Relaxed crystal structures

GdSb (Fm-3m), relaxed in r2SCAN:
{"group": "Fm-3m", "cell": {"a": 6.267}, "sites": [["Gd", "4a", 0, 0, 0], ["Sb", "4b", 0.5, 0.5, 0.5]]}

Gd2InSn (I4/mmm), relaxed in r2SCAN:
{"group": "I4/mmm", "cell": {"a": 4.836, "c": 9.162}, "sites": [["Gd", "4d", 0, 0.5, 0.25], ["In", "2a", 0, 0, 0], ["Sn", "2b", 0, 0, 0.5]]}

Gd6InSn (Fm-3m), relaxed in r2SCAN:
{"group": "Fm-3m", "cell": {"a": 9.761}, "sites": [["Sn", "4a", 0, 0, 0], ["In", "4b", 0.5, 0.5, 0.5], ["Gd", "24d", 0, 0.25, 0.25]]}

Gd6SnSb (Fm-3m), relaxed in r2SCAN:
{"group": "Fm-3m", "cell": {"a": 9.76}, "sites": [["Sn", "4a", 0, 0, 0], ["Sb", "4b", 0.5, 0.5, 0.5], ["Gd", "24d", 0, 0.25, 0.25]]}

Gd6GaSn (Fm-3m), relaxed in r2SCAN:
{"group": "Fm-3m", "cell": {"a": 9.645}, "sites": [["Sn", "4a", 0, 0, 0], ["Ga", "4b", 0.5, 0.5, 0.5], ["Gd", "24d", 0, 0.25, 0.25]]}

Gd6InSn (Fm-3m), relaxed in PBE:
{"group": "Fm-3m", "cell": {"a": 9.773}, "sites": [["Sn", "4a", 0, 0, 0], ["In", "4b", 0.5, 0.5, 0.5], ["Gd", "24d", 0, 0.25, 0.25]]}
